Relaxed crystal structures

Na2Mg6O7 (R-3m), relaxed in r2SCAN:
{"group": "R-3m", "cell": {"a": 3.036, "c": 63.23}, "sites": [["Na", "6c", 0, 0, 0.7998], ["Mg", "6c", 0, 0, 0.6858], ["Mg", "6c", 0, 0, 0.0573], ["Mg", "6c", 0, 0, 0.429], ["O", "3a", 0, 0, 0], ["O", "6c", 0, 0, 0.3714], ["O", "6c", 0, 0, 0.7426], ["O", "6c", 0, 0, 0.1135]]}

NaLi5O3 (R-3m), relaxed in r2SCAN:
{"group": "R-3m", "cell": {"a": 3.315, "c": 55.603}, "sites": [["Na", "6c", 0, 0, 0.8025], ["Li", "6c", 0, 0, 0.3451], ["Li", "6c", 0, 0, 0.0351], ["Li", "6c", 0, 0, 0.7253], ["Li", "6c", 0, 0, 0.4154], ["Li", "6c", 0, 0, 0.1055], ["O", "6c", 0, 0, 0.6901], ["O", "6c", 0, 0, 0.0703], ["O", "6c", 0, 0, 0.4506]]}

Na2Ca6O7 (P-3m1), relaxed in r2SCAN:
{"group": "P-3m1", "cell": {"a": 3.424, "c": 21.717}, "sites": [["Na", "2d", "1/3", "2/3", 0.5752], ["Ca", "2d", "1/3", "2/3", 0.9366], ["Ca", "2c", 0, 0, 0.1901], ["Ca", "2d", "1/3", "2/3", 0.3169], ["O", "1a", 0, 0, 0], ["O", "2d", "1/3", "2/3", 0.1267], ["O", "2d", "1/3", "2/3", 0.7466], ["O", "2c", 0, 0, 0.3793]]}
